Relaxed structures: Pm-3m ScAl3(100) on I-42m Cu2CdSnS4(001)

2 cells of ScAl3(100) on 1 of Cu2CdSnS4(001), with [01-1] along [100]; the film is strained by −3.6% and −3.6% in the plane and +2.3% along its normal. The learned potential PET-MAD placed the film on the substrate, for up to three pairs of terminations. DFT then relaxed up to 6 Å on each side of the interface, with the rest of the substrate held and the rest of the film rigid, and the same atoms of each slab alone.

The interface (18 Al, 5 Cd, 10 Cu, 20 S, 6 Sc and 5 Sn atoms), relaxed in r2SCAN+rVV10:
64
Lattice="5.559 0 0 0 5.559 0 0 0 51.2" pbc="T T F"
Cu 0.001 2.786 6.588
S 4.006 1.345 6.668
S 1.565 4.215 6.667
Cd 0.002 0 8.173
Sn 2.784 2.78 8.202
S 1.438 1.434 9.73
S 4.131 4.121 9.729
Cu 0.003 2.775 10.904
Cu 2.784 5.553 10.901
S 4.217 1.342 12.101
S 1.342 4.217 12.101
Sn 0 0 13.621
Cd 2.78 2.78 13.621
S 1.342 1.342 15.141
S 4.217 4.217 15.141
Cu 2.78 0 16.335
Cu 0 2.78 16.335
S 4.122 1.437 17.53
S 1.437 4.122 17.53
Cd 0 0 19.049
Sn 2.78 2.78 19.049
S 1.437 1.437 20.569
S 4.122 4.122 20.569
Cu 2.78 0 21.764
Cu 0 2.78 21.764
S 4.217 1.342 22.958
S 1.342 4.217 22.958
Sn 0 0 24.478
Cd 2.78 2.78 24.478
S 1.342 1.342 25.997
S 4.217 4.217 25.997
Cu 0 2.779 27.171
Cu 2.779 5.558 27.183
S 4.115 1.452 28.359
S 1.44 4.109 28.36
Cd 5.553 5.557 29.808
Sn 2.774 2.777 29.93
S 1.412 1.353 31.406
S 4.133 4.205 31.406
Cu 5.555 2.782 32.425
Sc 1.49 1.313 34.041
Sc 4.057 4.242 34.043
Al 4.27 1.469 34.269
Al 1.278 4.086 34.27
Al 2.774 2.777 36.209
Al 5.553 2.777 36.246
Al 2.773 5.557 36.222
Al 5.553 5.557 36.206
Sc 1.391 1.38 38.324
Al 4.168 1.394 38.334
Al 1.379 4.161 38.334
Sc 4.156 4.175 38.324
Al 2.772 2.778 40.399
Al 5.554 2.777 40.398
Al 2.774 5.557 40.398
Al 5.552 5.558 40.399
Sc 1.381 1.388 42.458
Al 4.161 1.387 42.525
Al 1.382 4.167 42.525
Sc 4.161 4.168 42.458
Al 2.772 0.002 44.635
Al 5.553 0.001 44.63
Al 2.773 2.78 44.63
Al 5.552 2.781 44.635

The strained slab of Pm-3m ScAl3(100) alone (18 Al and 6 Sc atoms), relaxed in r2SCAN+rVV10:
24
Lattice="5.559 0 0 0 5.559 0 0 0 24" pbc="T T F"
Sc 1.385 1.385 6.706
Sc 4.165 4.164 6.706
Al 4.165 1.385 6.891
Al 1.385 4.164 6.891
Al 2.775 2.774 8.835
Al 5.554 2.774 8.835
Al 2.775 5.554 8.835
Al 5.554 5.554 8.835
Sc 1.385 1.384 10.929
Al 4.165 1.385 10.947
Al 1.385 4.164 10.947
Sc 4.165 4.164 10.929
Al 2.774 2.775 13.007
Al 5.556 2.774 13.006
Al 2.776 5.553 13.006
Al 5.554 5.554 13.007
Sc 1.383 1.385 15.067
Al 4.163 1.384 15.133
Al 1.384 4.163 15.133
Sc 4.162 4.164 15.067
Al 2.775 2.777 17.238
Al 5.554 2.777 17.243
Al 2.774 5.557 17.243
Al 5.554 5.556 17.238

The interface (18 Al, 5 Cd, 10 Cu, 20 S, 6 Sc and 5 Sn atoms), relaxed in r2SCAN+rVV10:
64
Lattice="5.559 0 0 0 5.559 0 0 0 51.2" pbc="T T F"
Cu 0.001 2.786 6.618
S 4.006 1.345 6.698
S 1.565 4.215 6.698
Cd 0.002 0 8.203
Sn 2.784 2.78 8.232
S 1.438 1.434 9.76
S 4.131 4.121 9.759
Cu 0.003 2.775 10.934
Cu 2.784 5.553 10.931
S 4.217 1.342 12.132
S 1.342 4.217 12.132
Sn 0 0 13.651
Cd 2.78 2.78 13.651
S 1.342 1.342 15.171
S 4.217 4.217 15.171
Cu 2.78 0 16.365
Cu 0 2.78 16.365
S 4.122 1.437 17.56
S 1.437 4.122 17.56
Cd 0 0 19.079
Sn 2.78 2.78 19.079
S 1.437 1.437 20.599
S 4.122 4.122 20.599
Cu 2.78 0 21.794
Cu 0 2.78 21.794
S 4.217 1.342 22.988
S 1.342 4.217 22.988
Sn 0 0 24.508
Cd 2.78 2.78 24.508
S 1.342 1.342 26.027
S 4.217 4.217 26.027
Cu 5.558 2.779 27.212
Cu 2.779 5.558 27.212
S 4.128 1.43 28.388
S 1.429 4.128 28.389
Sn 2.777 2.777 29.91
Cd 5.556 5.557 29.908
S 1.458 1.39 31.43
S 4.107 4.152 31.431
Cu 5.557 2.765 32.563
Al 1.422 1.367 34.127
Al 4.128 4.163 34.125
Al 4.184 1.369 34.231
Al 1.366 4.163 34.231
Sc 2.775 2.765 36.312
Al 5.554 2.764 36.254
Al 2.774 5.544 36.289
Sc 5.553 5.544 36.332
Al 1.385 1.376 38.397
Al 4.164 1.375 38.406
Al 1.384 4.153 38.406
Al 4.163 4.152 38.397
Sc 2.774 2.764 40.487
Al 5.555 2.763 40.474
Al 2.776 5.543 40.474
Sc 5.553 5.544 40.487
Al 1.383 1.379 42.586
Al 4.165 1.379 42.586
Al 1.385 4.159 42.586
Al 4.162 4.158 42.586
Al 5.551 2.769 44.631
Al 2.771 5.548 44.631
Sc 2.77 2.768 44.653
Sc 5.549 5.547 44.653

The strained slab of Pm-3m ScAl3(100) alone (18 Al and 6 Sc atoms), relaxed in r2SCAN+rVV10:
24
Lattice="5.559 0 0 0 5.559 0 0 0 24" pbc="T T F"
Al 1.39 1.371 6.816
Al 4.17 1.373 6.816
Al 1.388 4.15 6.816
Al 4.168 4.152 6.816
Sc 2.779 2.761 8.928
Al 5.558 2.761 8.899
Al 2.779 5.541 8.899
Sc 5.558 5.541 8.928
Al 1.389 1.371 10.998
Al 4.168 1.371 10.998
Al 1.389 4.151 10.998
Al 4.169 4.151 10.998
Al 0.001 2.76 13.064
Sc 2.778 2.761 13.077
Al 2.78 5.54 13.064
Sc 5.558 5.541 13.077
Al 1.387 1.376 15.175
Al 4.169 1.377 15.175
Al 1.39 4.156 15.175
Al 4.167 4.155 15.175
Sc 2.774 2.765 17.243
Al 5.555 2.766 17.221
Al 2.776 5.545 17.221
Sc 5.554 5.545 17.243
